Relaxed structures from a DFT study of these cases:
- W (Im-3m)
- pseudomorphic W on Pd(100)

They can include metastable forms and reference structures, such as a clean host or a free molecule. Learned potentials proposed many of the starting structures, and made any amorphous part.

Whole layers (Pd9W, net moment 2.9 μB), relaxed in r2SCAN+rVV10 with the first 2 atoms held:
10
Lattice="2.7509 0 0 0 2.7509 0 0 0 37.6" pbc="T T F"
Pd 0 0 2
Pd 1.375 1.375 3.945
Pd 0 0 5.886
Pd 1.375 1.375 7.842
Pd 0 0 9.795
Pd 1.375 1.375 11.742
Pd 0 0 13.684
Pd 1.375 1.375 15.645
Pd 0 0 17.667
W 1.375 1.375 19.544

Whole layers (Pd9W), relaxed in PBEsol with the first 2 atoms held:
10
Lattice="2.7403 0 0 0 2.7403 0 0 0 37.4549" pbc="T T F"
Pd 0 0 1.992
Pd 1.37 1.37 3.93
Pd 0 0 5.862
Pd 1.37 1.37 7.797
Pd 0 0 9.731
Pd 1.37 1.37 11.667
Pd 0 0 13.604
Pd 1.37 1.37 15.556
Pd 0 0 17.566
W 1.37 1.37 19.436

Whole layers (Pd9W), relaxed in rev-vdW-DF2 with the first 2 atoms held:
10
Lattice="2.769 0 0 0 2.769 0 0 0 37.8474" pbc="T T F"
Pd 0 0 2.013
Pd 1.385 1.385 3.971
Pd 0 0 5.923
Pd 1.385 1.385 7.88
Pd 0 0 9.834
Pd 1.385 1.385 11.79
Pd 0 0 13.748
Pd 1.385 1.385 15.722
Pd 0 0 17.753
W 1.385 1.385 19.63

Whole layers (Pd9W, net moment 1.8 μB), relaxed in RPBE with the first 2 atoms held:
10
Lattice="2.8144 0 0 0 2.8144 0 0 0 38.4671" pbc="T T F"
Pd 0 0 2.046
Pd 1.407 1.407 4.036
Pd 0 0 6.02
Pd 1.407 1.407 8.013
Pd 0 0 10.004
Pd 1.407 1.407 11.995
Pd 0 0 13.985
Pd 1.407 1.407 15.989
Pd 0 0 18.066
W 1.407 1.407 19.936

Whole layers (Pd9W2, net moment 2.9 μB), relaxed in r2SCAN+rVV10 with the first 2 atoms held:
11
Lattice="2.7509 0 0 0 2.7509 0 0 0 37.6" pbc="T T F"
Pd 0 0 2
Pd 1.375 1.375 3.945
Pd 0 0 5.886
Pd 1.375 1.375 7.84
Pd 2.75 2.75 9.793
Pd 1.375 1.375 11.739
Pd 2.75 2.75 13.686
Pd 1.375 1.375 15.653
Pd 0 0 17.677
W 1.376 1.376 19.551
W 0.001 0.001 21.688

Whole layers (Pd9W2, net moment 2.9 μB), relaxed in r2SCAN+rVV10 with the first 2 atoms held:
11
Lattice="2.7509 0 0 0 2.7509 0 0 0 37.6" pbc="T T F"
Pd 0 0 2
Pd 1.375 1.375 3.945
Pd 0.001 0.001 5.886
Pd 1.377 1.376 7.84
Pd 0.002 0.002 9.794
Pd 1.379 1.378 11.74
Pd 0.004 0.003 13.687
Pd 1.379 1.378 15.652
Pd 0.001 0 17.679
W 1.347 1.347 19.572
W 0.315 0.318 21.708

Whole layers (Pd9W2), relaxed in PBEsol with the first 2 atoms held:
11
Lattice="2.7403 0 0 0 2.7403 0 0 0 37.4549" pbc="T T F"
Pd 0 0 1.992
Pd 1.37 1.37 3.93
Pd 0.001 0 5.862
Pd 1.371 1.37 7.798
Pd 0.002 0 9.733
Pd 1.373 1.37 11.668
Pd 0.002 2.74 13.61
Pd 1.372 1.369 15.564
Pd 2.74 2.735 17.583
W 1.343 1.338 19.468
W 0.274 0.269 21.598

Whole layers (Pd9W2), relaxed in rev-vdW-DF2 with the first 2 atoms held:
11
Lattice="2.769 0 0 0 2.769 0 0 0 37.8474" pbc="T T F"
Pd 0 0 2.013
Pd 1.385 1.385 3.971
Pd 0.001 0 5.924
Pd 1.386 1.384 7.881
Pd 0.002 2.769 9.836
Pd 1.388 1.385 11.792
Pd 0.003 2.768 13.755
Pd 1.388 1.383 15.731
Pd 0 2.763 17.771
W 1.35 1.345 19.666
W 0.328 0.322 21.799

Whole layers (Pd9W2, net moment 1.8 μB), relaxed in RPBE with the first 2 atoms held:
11
Lattice="2.8144 0 0 0 2.8144 0 0 0 38.4671" pbc="T T F"
Pd 0 0 2.046
Pd 1.407 1.407 4.036
Pd 2.813 0 6.019
Pd 1.405 1.407 8.012
Pd 2.811 0.001 10.004
Pd 1.403 1.408 11.993
Pd 2.809 0.001 13.988
Pd 1.401 1.408 15.996
Pd 2.805 2.811 18.075
W 1.36 1.366 19.977
W 0.338 0.344 22.094

Whole layers (Pd9W3, net moment 2.9 μB), relaxed in r2SCAN+rVV10 with the first 2 atoms held:
12
Lattice="2.7509 0 0 0 2.7509 0 0 0 37.6" pbc="T T F"
Pd 0 0 2
Pd 1.375 1.375 3.945
Pd 0.001 0.001 5.885
Pd 1.377 1.377 7.84
Pd 0.003 0.003 9.793
Pd 1.379 1.38 11.739
Pd 0.004 0.005 13.685
Pd 1.38 1.381 15.651
Pd 0.007 0.008 17.681
W 1.38 1.381 19.571
W 0.135 0.135 21.755
W 1.811 1.812 23.903

Whole layers (Pd9W3), relaxed in PBEsol with the first 2 atoms held:
12
Lattice="2.7403 0 0 0 2.7403 0 0 0 37.4549" pbc="T T F"
Pd 0 0 1.992
Pd 1.37 1.37 3.93
Pd 0 0 5.862
Pd 1.37 1.37 7.799
Pd 2.74 2.74 9.734
Pd 1.37 1.37 11.67
Pd 2.74 2.74 13.61
Pd 1.37 1.37 15.568
Pd 0.002 0.002 17.588
W 1.368 1.368 19.477
W 0.102 0.102 21.651
W 1.751 1.751 23.791

Whole layers (Pd9W3), relaxed in rev-vdW-DF2 with the first 2 atoms held:
12
Lattice="2.769 0 0 0 2.769 0 0 0 37.8474" pbc="T T F"
Pd 0 0 2.013
Pd 1.385 1.385 3.971
Pd 0 0 5.923
Pd 1.384 1.384 7.88
Pd 0 0 9.836
Pd 1.384 1.384 11.792
Pd 0 0 13.753
Pd 1.385 1.385 15.732
Pd 0.003 0.003 17.773
W 1.381 1.381 19.667
W 0.125 0.125 21.842
W 1.829 1.829 23.978

Whole layers (Pd9W3, net moment 1.8 μB), relaxed in RPBE with the first 2 atoms held:
12
Lattice="2.8144 0 0 0 2.8144 0 0 0 38.4671" pbc="T T F"
Pd 0 0 2.046
Pd 1.407 1.407 4.036
Pd 0 0 6.019
Pd 1.407 1.407 8.012
Pd 0.001 0.001 10.004
Pd 1.408 1.408 11.994
Pd 0.001 0.001 13.987
Pd 1.409 1.409 15.998
Pd 0.005 0.005 18.08
W 1.405 1.405 19.976
W 0.156 0.156 22.143
W 1.905 1.905 24.261

Whole layers (Pd9W, net moment 2.5 μB), relaxed in r2SCAN+rVV10 with the first 2 atoms held:
10
Lattice="2.7509 0 0 0 2.7509 0 0 0 37.6" pbc="T T F"
Pd 0 0 2
Pd 1.375 1.375 3.945
Pd 0 0 5.888
Pd 1.375 1.375 7.843
Pd 0 0 9.791
Pd 1.375 1.375 11.738
Pd 0 0 13.697
Pd 1.375 1.375 15.723
W 0 0 17.624
Pd 1.375 1.375 19.497

Whole layers (Pd9W), relaxed in PBEsol with the first 2 atoms held:
10
Lattice="2.7403 0 0 0 2.7403 0 0 0 37.4549" pbc="T T F"
Pd 0 0 1.992
Pd 1.37 1.37 3.93
Pd 0 0 5.861
Pd 1.37 1.37 7.794
Pd 0 0 9.727
Pd 1.37 1.37 11.666
Pd 0 0 13.616
Pd 1.37 1.37 15.632
W 0 0 17.53
Pd 1.37 1.37 19.392

Whole layers (Pd9W), relaxed in rev-vdW-DF2 with the first 2 atoms held:
10
Lattice="2.769 0 0 0 2.769 0 0 0 37.8474" pbc="T T F"
Pd 0 0 2.013
Pd 1.385 1.385 3.971
Pd 0 0 5.923
Pd 1.385 1.385 7.877
Pd 0 0 9.832
Pd 1.385 1.385 11.793
Pd 0 0 13.764
Pd 1.385 1.385 15.802
W 0 0 17.704
Pd 1.385 1.385 19.58

Whole layers (Pd9W, net moment 1.4 μB), relaxed in RPBE with the first 2 atoms held:
10
Lattice="2.8144 0 0 0 2.8144 0 0 0 38.4671" pbc="T T F"
Pd 0 0 2.046
Pd 1.407 1.407 4.036
Pd 0 0 6.019
Pd 1.407 1.407 8.01
Pd 0 0 9.998
Pd 1.407 1.407 11.992
Pd 0 0 13.995
Pd 1.407 1.407 16.075
W 0 0 17.975
Pd 1.407 1.407 19.858
